Relaxed structures from a DFT study of CH3CH2OH adsorbed on Mo(110)

They can include metastable forms and reference structures, such as a clean host or a free molecule. Learned potentials proposed many of the starting structures, and made any amorphous part.

A slab (C2H6Mo64O), relaxed in rev-vdW-DF2 with the first 32 atoms held:
73
Lattice="10.9074 0 0 -3.6358 10.2836 0 0 0 25" pbc="T T F"
Mo 0 0 6
Mo 2.727 0 6
Mo 5.454 0 6
Mo 8.181 0 6
Mo -0.909 2.571 6
Mo 1.818 2.571 6
Mo 4.545 2.571 6
Mo 7.272 2.571 6
Mo -1.818 5.142 6
Mo 0.909 5.142 6
Mo 3.636 5.142 6
Mo 6.363 5.142 6
Mo -2.727 7.713 6
Mo 0 7.713 6
Mo 2.727 7.713 6
Mo 5.454 7.713 6
Mo 0.909 1.285 8.226
Mo 3.636 1.285 8.226
Mo 6.363 1.285 8.226
Mo 9.089 1.285 8.226
Mo 0 3.856 8.226
Mo 2.727 3.856 8.226
Mo 5.454 3.856 8.226
Mo 8.181 3.856 8.226
Mo -0.909 6.427 8.226
Mo 1.818 6.427 8.226
Mo 4.545 6.427 8.226
Mo 7.272 6.427 8.226
Mo -1.818 8.998 8.226
Mo 0.909 8.998 8.226
Mo 3.636 8.998 8.226
Mo 6.363 8.998 8.226
Mo 3.641 5.137 10.449
Mo 8.186 0.001 10.465
Mo 1.819 2.567 10.461
Mo 4.541 2.575 10.451
Mo 7.275 2.576 10.459
Mo 9.998 2.57 10.464
Mo -1.816 5.145 10.463
Mo 0.908 5.139 10.462
Mo 6.362 5.146 10.46
Mo -2.728 7.716 10.464
Mo -0.008 7.711 10.457
Mo 2.726 7.722 10.473
Mo 5.448 7.72 10.462
Mo -3.635 10.282 10.465
Mo -0.902 10.278 10.463
Mo 1.819 10.275 10.473
Mo 6.379 1.348 12.548
Mo 0.907 1.284 12.596
Mo 3.651 1.303 12.612
Mo 9.098 1.286 12.615
Mo 2.74 3.836 12.603
Mo -0.008 3.852 12.604
Mo 5.444 3.878 12.607
Mo 8.191 3.862 12.602
Mo -0.922 6.427 12.608
Mo 1.805 6.378 12.551
Mo 4.537 6.414 12.605
Mo 7.276 6.431 12.597
Mo -1.781 8.991 12.603
Mo 0.882 9.039 12.65
Mo 6.326 9.005 12.606
Mo 3.667 8.947 12.658
O 2.259 9.081 14.571
H 2.154 10.025 14.847
H 2.405 7.184 15.322
C 2.254 8.185 15.754
H 0.105 8.054 15.857
H 3.138 8.449 16.353
C 0.955 8.307 16.509
H 0.808 9.323 16.905
H 0.962 7.608 17.358

A slab (C2H6Mo64O), relaxed in rev-vdW-DF2 with the first 32 atoms held:
73
Lattice="10.9074 0 0 -3.6358 10.2836 0 0 0 25" pbc="T T F"
Mo 0 0 6
Mo 2.727 0 6
Mo 5.454 0 6
Mo 8.181 0 6
Mo -0.909 2.571 6
Mo 1.818 2.571 6
Mo 4.545 2.571 6
Mo 7.272 2.571 6
Mo -1.818 5.142 6
Mo 0.909 5.142 6
Mo 3.636 5.142 6
Mo 6.363 5.142 6
Mo -2.727 7.713 6
Mo 0 7.713 6
Mo 2.727 7.713 6
Mo 5.454 7.713 6
Mo 0.909 1.285 8.226
Mo 3.636 1.285 8.226
Mo 6.363 1.285 8.226
Mo 9.089 1.285 8.226
Mo 0 3.856 8.226
Mo 2.727 3.856 8.226
Mo 5.454 3.856 8.226
Mo 8.181 3.856 8.226
Mo -0.909 6.427 8.226
Mo 1.818 6.427 8.226
Mo 4.545 6.427 8.226
Mo 7.272 6.427 8.226
Mo -1.818 8.998 8.226
Mo 0.909 8.998 8.226
Mo 3.636 8.998 8.226
Mo 6.363 8.998 8.226
Mo 1.813 2.576 10.449
Mo 5.462 0.002 10.457
Mo -0.909 2.567 10.46
Mo 4.545 2.574 10.462
Mo 7.269 2.568 10.463
Mo 0.912 5.138 10.451
Mo 3.634 5.145 10.461
Mo 6.364 5.143 10.464
Mo 9.086 5.136 10.459
Mo -0.001 7.722 10.473
Mo 2.719 7.718 10.463
Mo 5.452 7.714 10.465
Mo 8.175 7.712 10.465
Mo -3.63 10.277 10.462
Mo -0.908 10.275 10.473
Mo 4.546 10.281 10.464
Mo -0.925 6.366 12.549
Mo 0.916 1.299 12.604
Mo 3.649 1.335 12.551
Mo 6.376 1.286 12.608
Mo 9.085 1.282 12.597
Mo 0.009 3.835 12.607
Mo 2.714 3.877 12.603
Mo 5.462 3.861 12.604
Mo 8.171 3.851 12.602
Mo 1.803 6.411 12.612
Mo 4.546 6.429 12.596
Mo 7.263 6.427 12.615
Mo 3.599 9.005 12.603
Mo 6.399 8.991 12.606
Mo -1.849 9.05 12.658
Mo 0.937 8.958 12.65
O -0.441 8.921 14.573
H -0.34 7.978 14.852
H 3.059 0.539 15.316
C -0.433 9.822 15.752
H 1.719 9.938 15.86
H -1.319 9.565 16.351
C 0.865 9.694 16.51
H 1.002 8.678 16.909
H 4.496 0.112 17.357

A slab (C2H6Mo64O), relaxed in rev-vdW-DF2 with the first 32 atoms held:
73
Lattice="10.9074 0 0 -3.6358 10.2836 0 0 0 25" pbc="T T F"
Mo 0 0 6
Mo 2.727 0 6
Mo 5.454 0 6
Mo 8.181 0 6
Mo -0.909 2.571 6
Mo 1.818 2.571 6
Mo 4.545 2.571 6
Mo 7.272 2.571 6
Mo -1.818 5.142 6
Mo 0.909 5.142 6
Mo 3.636 5.142 6
Mo 6.363 5.142 6
Mo -2.727 7.713 6
Mo 0 7.713 6
Mo 2.727 7.713 6
Mo 5.454 7.713 6
Mo 0.909 1.285 8.226
Mo 3.636 1.285 8.226
Mo 6.363 1.285 8.226
Mo 9.089 1.285 8.226
Mo 0 3.856 8.226
Mo 2.727 3.856 8.226
Mo 5.454 3.856 8.226
Mo 8.181 3.856 8.226
Mo -0.909 6.427 8.226
Mo 1.818 6.427 8.226
Mo 4.545 6.427 8.226
Mo 7.272 6.427 8.226
Mo -1.818 8.998 8.226
Mo 0.909 8.998 8.226
Mo 3.636 8.998 8.226
Mo 6.363 8.998 8.226
Mo 2.728 0 10.456
Mo 5.456 0 10.463
Mo 8.181 0.001 10.459
Mo 1.818 2.574 10.46
Mo 4.543 2.568 10.464
Mo 7.273 2.57 10.462
Mo 9.998 2.569 10.46
Mo -1.818 5.14 10.464
Mo 0.908 5.143 10.46
Mo 3.635 5.141 10.461
Mo 6.363 5.143 10.462
Mo -2.725 7.714 10.463
Mo -0.014 7.722 10.469
Mo 2.725 7.712 10.461
Mo 5.451 7.711 10.461
Mo -3.621 10.274 10.468
Mo 0.914 1.296 12.575
Mo 3.65 1.303 12.592
Mo 6.372 1.284 12.602
Mo 9.088 1.285 12.605
Mo 0 3.855 12.601
Mo 2.724 3.862 12.602
Mo 5.454 3.857 12.602
Mo 8.183 3.851 12.602
Mo -0.919 6.413 12.585
Mo 1.821 6.425 12.599
Mo 4.539 6.428 12.605
Mo 7.255 6.41 12.596
Mo 0.91 9.013 12.582
Mo 3.636 8.996 12.602
Mo 6.344 8.983 12.575
Mo -1.806 8.995 12.71
O -1.927 8.907 14.951
H -2.709 8.335 15.116
H 0.899 0.452 15.567
H 2.67 0.252 15.701
C -1.932 10.041 15.871
C -2.098 9.565 17.297
H -3.065 9.06 17.438
H -1.292 8.873 17.577
H 1.566 0.145 17.977

A slab (C2H6Mo64O), relaxed in rev-vdW-DF2 with the first 32 atoms held:
73
Lattice="10.9074 0 0 -3.6358 10.2836 0 0 0 25" pbc="T T F"
Mo 0 0 6
Mo 2.727 0 6
Mo 5.454 0 6
Mo 8.181 0 6
Mo -0.909 2.571 6
Mo 1.818 2.571 6
Mo 4.545 2.571 6
Mo 7.272 2.571 6
Mo -1.818 5.142 6
Mo 0.909 5.142 6
Mo 3.636 5.142 6
Mo 6.363 5.142 6
Mo -2.727 7.713 6
Mo 0 7.713 6
Mo 2.727 7.713 6
Mo 5.454 7.713 6
Mo 0.909 1.285 8.226
Mo 3.636 1.285 8.226
Mo 6.363 1.285 8.226
Mo 9.089 1.285 8.226
Mo 0 3.856 8.226
Mo 2.727 3.856 8.226
Mo 5.454 3.856 8.226
Mo 8.181 3.856 8.226
Mo -0.909 6.427 8.226
Mo 1.818 6.427 8.226
Mo 4.545 6.427 8.226
Mo 7.272 6.427 8.226
Mo -1.818 8.998 8.226
Mo 0.909 8.998 8.226
Mo 3.636 8.998 8.226
Mo 6.363 8.998 8.226
Mo 8.176 0.005 10.45
Mo 0.001 0.002 10.463
Mo -0.911 2.574 10.461
Mo 1.819 2.572 10.464
Mo 4.541 2.565 10.458
Mo 7.275 2.567 10.45
Mo 0.907 5.143 10.465
Mo 3.63 5.141 10.464
Mo 9.082 5.147 10.463
Mo 6.362 5.15 10.473
Mo -2.719 7.714 10.458
Mo 0.001 7.71 10.464
Mo 2.732 7.706 10.461
Mo 5.455 7.704 10.474
Mo -0.911 10.281 10.463
Mo 1.818 10.28 10.46
Mo 5.437 3.792 12.548
Mo 0.917 1.29 12.604
Mo 3.625 1.28 12.602
Mo 6.372 1.263 12.607
Mo 9.076 1.306 12.602
Mo 8.165 3.84 12.613
Mo 0.002 3.857 12.596
Mo 2.718 3.855 12.614
Mo -0.947 6.434 12.605
Mo 1.854 6.42 12.604
Mo -1.804 8.998 12.608
Mo 0.905 8.994 12.597
Mo 3.642 9.012 12.604
Mo 6.375 9.046 12.553
Mo 7.301 6.385 12.651
Mo 4.512 6.478 12.656
O 5.927 6.342 14.564
H 6.021 5.396 14.838
H 5.927 8.244 15.322
C 5.887 7.231 15.751
H 3.738 7.186 15.921
H 6.809 7.042 16.32
C 4.625 6.994 16.543
H 4.574 5.964 16.926
H 4.602 7.68 17.404

A slab (C2H6Mo64O), relaxed in rev-vdW-DF2 with the first 32 atoms held:
73
Lattice="10.9074 0 0 -3.6358 10.2836 0 0 0 25" pbc="T T F"
Mo 0 0 6
Mo 2.727 0 6
Mo 5.454 0 6
Mo 8.181 0 6
Mo -0.909 2.571 6
Mo 1.818 2.571 6
Mo 4.545 2.571 6
Mo 7.272 2.571 6
Mo -1.818 5.142 6
Mo 0.909 5.142 6
Mo 3.636 5.142 6
Mo 6.363 5.142 6
Mo -2.727 7.713 6
Mo 0 7.713 6
Mo 2.727 7.713 6
Mo 5.454 7.713 6
Mo 0.909 1.285 8.226
Mo 3.636 1.285 8.226
Mo 6.363 1.285 8.226
Mo 9.089 1.285 8.226
Mo 0 3.856 8.226
Mo 2.727 3.856 8.226
Mo 5.454 3.856 8.226
Mo 8.181 3.856 8.226
Mo -0.909 6.427 8.226
Mo 1.818 6.427 8.226
Mo 4.545 6.427 8.226
Mo 7.272 6.427 8.226
Mo -1.818 8.998 8.226
Mo 0.909 8.998 8.226
Mo 3.636 8.998 8.226
Mo 6.363 8.998 8.226
Mo -0.001 0 10.462
Mo 2.727 -0.001 10.464
Mo 5.452 0.001 10.461
Mo 8.179 0 10.462
Mo 1.821 2.573 10.464
Mo 4.531 2.58 10.469
Mo 7.27 2.57 10.461
Mo 9.995 2.569 10.462
Mo -1.817 5.142 10.458
Mo 0.923 5.132 10.467
Mo 3.636 5.142 10.457
Mo 6.365 5.141 10.462
Mo -2.726 7.712 10.463
Mo -0.001 7.711 10.46
Mo 2.726 7.717 10.46
Mo 5.451 7.71 10.465
Mo 0.892 1.268 12.597
Mo 3.625 1.272 12.586
Mo 6.366 1.282 12.599
Mo 9.084 1.286 12.605
Mo -0.021 3.841 12.573
Mo 5.454 3.868 12.582
Mo 8.18 3.854 12.602
Mo -0.913 6.428 12.604
Mo 1.822 6.437 12.574
Mo 4.555 6.444 12.592
Mo 7.282 6.425 12.599
Mo -1.815 8.993 12.602
Mo 0.908 8.997 12.601
Mo 3.632 9.005 12.602
Mo 6.362 9 12.602
Mo 2.741 3.856 12.712
O 2.561 3.78 14.967
H 1.794 3.174 15.056
H 1.837 5.702 15.379
H 4.368 5.713 15.388
C 2.424 4.913 15.888
C 3.797 5.4 16.279
H 1.853 4.559 16.759
H 4.367 4.615 16.794
H 3.705 6.272 16.942
